Relaxed point defects in Mg5CdS6 (C2/m)

Each is one defect in a periodic cell, named by the atoms that it adds and removes. Nearby atoms may have rearranged, and its site needn't be the most stable one. Unless it was free, the lattice is the bulk crystal's, which may come from another functional.

Sb in place of one Cd atom (Cd3Mg20S24Sb, charge +3), relaxed in r2SCAN:
48
Lattice="-5.3748 5.5714 6.0574 -5.3748 -5.5714 6.0574 7.4962 5.5714 6.0725" pbc="T T T"
Mg -1.081 1.79 3.025
S -0.055 3.776 4.46
S -3.185 -1.892 4.571
S 0.005 -0.003 4.577
S -3.186 1.886 4.571
Mg -2.067 -0.003 5.988
Mg 4.207 3.821 5.971
Mg -2.185 3.702 6.12
Mg 1.096 5.568 6.121
Mg 7.403 5.569 6.132
Mg 1.13 1.746 6.151
S -4.35 -3.687 7.535
S -1.104 -1.885 7.521
S -1.104 1.878 7.521
S -4.35 3.68 7.535
S 2.115 3.654 7.529
S -1.024 5.567 7.52
S 5.332 5.569 7.545
S -4.391 -0.003 7.609
Mg -3.184 -1.919 9.056
Sb -6.45 -0.006 9.078
Cd -0.018 -0.002 9.09
Mg -3.183 1.912 9.056
Mg 3.142 1.915 9.121
Mg -0.019 3.709 9.089
Mg -6.454 3.776 9.082
Cd -3.198 5.568 9.06
Cd 3.159 5.568 9.119
Mg -0.019 7.426 9.089
S -8.514 -0.002 10.55
S -5.431 1.787 10.515
S -2.28 -0.004 10.574
S -2.154 3.651 10.648
S -2.154 7.486 10.648
S 1.066 1.882 10.66
S 0.985 5.568 10.658
S 1.066 9.256 10.66
Mg -1.169 1.742 12.027
Mg 2.147 3.704 12.06
Mg -1.136 5.569 12.055
Mg 2.146 7.432 12.059
Mg -7.56 1.863 12.179
Mg -4.245 3.821 12.209
S -3.26 1.912 13.587
S 0.013 3.778 13.72
S -3.133 5.569 13.662
S 0.015 7.359 13.722
Mg -2.233 3.651 15.179

Sb in place of one Cd atom (Cd3Mg20S24Sb, charge +1), loosely relaxed in r2SCAN:
48
Lattice="-5.3748 5.5714 6.0574 -5.3748 -5.5714 6.0574 7.4962 5.5714 6.0725" pbc="T T T"
Mg -1.079 1.823 3.024
S -3.199 -1.908 4.555
S -0.056 -0.001 4.583
S -3.198 1.9 4.554
S 0.018 3.67 4.561
Mg -2.133 -0.004 6.033
Mg 4.257 3.746 6.04
Mg 1.081 1.821 6.082
Mg -2.17 3.707 6.094
Mg 1.076 5.567 6.09
Mg 7.466 5.569 6.086
S -4.335 -3.673 7.549
S -4.259 -0.003 7.532
S -1.108 1.888 7.549
S -4.336 3.668 7.549
S -1.036 5.568 7.53
S 5.391 5.568 7.541
S -1.109 -1.892 7.552
S 2.11 3.671 7.554
Mg -3.205 -1.891 9.085
Sb -6.448 -0.007 9.087
Cd -0.018 -0.002 9.091
Mg -3.202 1.884 9.083
Mg 3.16 1.886 9.093
Mg -6.454 3.744 9.083
Mg -0.02 3.703 9.089
Cd -3.234 5.569 9.077
Cd 3.196 5.567 9.105
Mg -0.019 7.432 9.089
S -8.649 -0.002 10.628
S -2.227 -0.003 10.637
S -5.356 1.894 10.618
S 1.07 1.89 10.629
S -2.149 3.669 10.622
S 0.995 5.567 10.65
S -2.147 7.47 10.623
S 1.069 9.246 10.63
Mg -1.117 1.819 12.095
Mg -4.296 3.746 12.141
Mg 2.133 3.707 12.084
Mg -1.12 5.569 12.084
Mg 2.133 7.428 12.084
Mg -7.544 1.859 12.154
S -3.265 1.892 13.612
S -0.057 3.675 13.616
S -3.187 5.569 13.599
S -0.055 7.459 13.62
Mg -2.214 3.679 15.151

Sb in place of one Cd atom (Cd3Mg20S24Sb, charge +2, atomic moments summing to 0.6 μB), loosely relaxed in r2SCAN:
48
Lattice="-5.3748 5.5714 6.0574 -5.3748 -5.5714 6.0574 7.4962 5.5714 6.0725" pbc="T T T"
Mg -1.079 1.799 3.024
S -0.019 3.721 4.503
S -3.192 -1.906 4.561
S -0.029 -0.011 4.58
S -3.192 1.883 4.562
Mg -2.109 -0.012 6.019
Mg 4.24 3.766 6.014
Mg 1.098 1.788 6.101
Mg -2.176 3.693 6.107
Mg 1.091 5.558 6.107
Mg 7.448 5.56 6.095
S -4.343 -3.688 7.54
S -1.105 -1.897 7.536
S -1.104 1.874 7.534
S -4.341 3.666 7.54
S 2.112 3.653 7.542
S -1.031 5.56 7.52
S 5.37 5.561 7.539
S -4.321 -0.014 7.571
Mg -3.189 -1.913 9.071
Sb -6.449 -0.012 9.073
Cd -0.016 -0.011 9.088
Mg -3.188 1.889 9.069
Mg 3.151 1.89 9.103
Mg -0.019 3.699 9.086
Mg -6.453 3.75 9.081
Cd -3.216 5.561 9.068
Cd 3.179 5.56 9.106
Mg -0.018 7.42 9.085
S -8.577 -0.011 10.586
S -2.248 -0.011 10.611
S -5.393 1.824 10.561
S 1.07 1.879 10.641
S -2.149 3.653 10.633
S -2.146 7.467 10.634
S 1.068 9.241 10.641
S 0.992 5.56 10.651
Mg -1.134 1.783 12.07
Mg 2.14 3.697 12.069
Mg -1.127 5.56 12.068
Mg 2.141 7.422 12.07
Mg -7.551 1.856 12.165
Mg -4.277 3.765 12.163
S -3.262 1.894 13.597
S -3.164 5.562 13.619
S -0.019 3.719 13.67
S -0.018 7.399 13.672
Mg -2.225 3.659 15.16

Sb in place of one Cd atom (Cd3Mg20S24Sb, charge +3), relaxed in HSE06:
48
Lattice="-5.3748 5.5714 6.0574 -5.3748 -5.5714 6.0574 7.4962 5.5714 6.0725" pbc="T T T"
Mg -1.08 1.793 3.025
S -0.063 3.793 4.447
S -3.186 -1.89 4.575
S 0.009 -0.003 4.575
S -3.187 1.884 4.575
Mg -2.06 -0.003 5.985
Mg 4.205 3.826 5.968
Mg -2.183 3.704 6.118
Mg 1.095 5.568 6.121
Mg 7.396 5.568 6.135
Mg 1.132 1.74 6.154
S -4.349 -3.688 7.532
S -1.104 -1.886 7.52
S -1.104 1.88 7.519
S 2.117 3.649 7.527
S -4.349 3.682 7.531
S -1.023 5.568 7.518
S 5.328 5.569 7.547
S -4.406 -0.003 7.618
Mg -3.187 -1.919 9.052
Sb -6.45 -0.006 9.079
Cd -0.019 -0.002 9.09
Mg -3.186 1.913 9.052
Mg 3.146 1.915 9.125
Mg -0.019 3.71 9.089
Mg -6.455 3.773 9.082
Cd -3.195 5.569 9.059
Cd 3.157 5.568 9.12
Mg -0.019 7.425 9.089
S -8.5 -0.003 10.542
S -5.438 1.77 10.503
S -2.283 -0.003 10.571
S 1.066 1.882 10.661
S -2.157 3.647 10.65
S 0.983 5.568 10.659
S -2.156 7.49 10.65
S 1.065 9.255 10.661
Mg -1.171 1.738 12.024
Mg 2.145 3.706 12.062
Mg -1.135 5.569 12.056
Mg 2.145 7.43 12.061
Mg -7.558 1.861 12.176
Mg -4.243 3.826 12.212
S -3.258 1.917 13.585
S 0.021 3.794 13.732
S -3.13 5.569 13.665
S 0.023 7.342 13.734
Mg -2.229 3.65 15.183

Sb in place of one Cd atom (Cd3Mg20S24Sb, charge +2, atomic moments summing to 0.6 μB), relaxed in HSE06:
48
Lattice="-5.3748 5.5714 6.0574 -5.3748 -5.5714 6.0574 7.4962 5.5714 6.0725" pbc="T T T"
Mg -1.078 1.799 3.023
S -0.02 3.721 4.504
S -3.194 -1.908 4.563
S -0.023 -0.012 4.576
S -3.194 1.885 4.563
Mg -2.104 -0.012 6.013
Mg 4.239 3.776 6.007
Mg 1.099 1.776 6.108
Mg -2.176 3.7 6.104
Mg 1.092 5.56 6.105
Mg 7.443 5.56 6.103
S -4.339 -3.686 7.538
S -1.106 -1.903 7.533
S -1.106 1.88 7.533
S 2.116 3.646 7.536
S -4.339 3.662 7.538
S -1.026 5.56 7.518
S 5.363 5.56 7.542
S -4.327 -0.012 7.573
Mg -3.193 -1.909 9.069
Sb -6.451 -0.011 9.075
Cd -0.017 -0.011 9.088
Mg -3.192 1.886 9.069
Mg 3.155 1.887 9.104
Mg -6.453 3.75 9.08
Mg -0.018 3.703 9.086
Cd -3.211 5.56 9.064
Cd 3.176 5.559 9.109
Mg -0.018 7.417 9.087
S -8.576 -0.012 10.586
S -2.25 -0.012 10.606
S -5.394 1.827 10.561
S 1.071 1.882 10.643
S -2.151 3.646 10.637
S -2.151 7.475 10.638
S 1.07 9.238 10.643
S 0.991 5.559 10.654
Mg -1.137 1.773 12.065
Mg 2.14 3.702 12.072
Mg -1.127 5.56 12.068
Mg 2.14 7.417 12.071
Mg -7.551 1.849 12.161
Mg -4.274 3.775 12.167
S -3.26 1.902 13.595
S -3.161 5.561 13.624
S -0.019 3.719 13.67
S -0.018 7.4 13.671
Mg -2.22 3.661 15.162

Sb in place of one Cd atom (Cd3Mg20S24Sb, charge +1), relaxed in HSE06:
48
Lattice="-5.3748 5.5714 6.0574 -5.3748 -5.5714 6.0574 7.4962 5.5714 6.0725" pbc="T T T"
Mg -1.08 1.825 3.024
S -3.202 -1.911 4.558
S -0.054 -0.003 4.576
S -3.201 1.905 4.558
S 0.021 3.671 4.563
Mg -2.129 -0.003 6.033
Mg 4.258 3.754 6.038
Mg 1.078 1.811 6.084
Mg -2.169 3.713 6.093
Mg 1.079 5.568 6.093
Mg 7.464 5.568 6.088
S -4.332 -3.668 7.547
S -1.11 -1.902 7.549
S -4.263 -0.002 7.534
S -1.109 1.896 7.549
S -4.333 3.662 7.547
S 2.111 3.661 7.549
S -1.034 5.569 7.524
S 5.39 5.568 7.545
Mg -3.204 -1.887 9.085
Sb -6.453 -0.004 9.083
Cd -0.019 -0.003 9.09
Mg -3.204 1.881 9.084
Mg 3.163 1.882 9.093
Mg -6.455 3.741 9.082
Mg -0.019 3.71 9.089
Cd -3.229 5.568 9.075
Cd 3.192 5.568 9.105
Mg -0.02 7.426 9.089
S -8.646 -0.003 10.627
S -2.229 -0.002 10.637
S -5.354 1.895 10.62
S 1.071 1.897 10.63
S -2.149 3.66 10.625
S -2.15 7.478 10.627
S 1.071 9.239 10.63
S 0.996 5.567 10.655
Mg -1.117 1.811 12.095
Mg 2.131 3.713 12.087
Mg -4.296 3.754 12.141
Mg -1.12 5.568 12.083
Mg 2.131 7.423 12.086
Mg -7.544 1.853 12.15
S -3.265 1.902 13.61
S -0.059 3.673 13.615
S -3.184 5.568 13.6
S -0.059 7.462 13.616
Mg -2.212 3.682 15.151
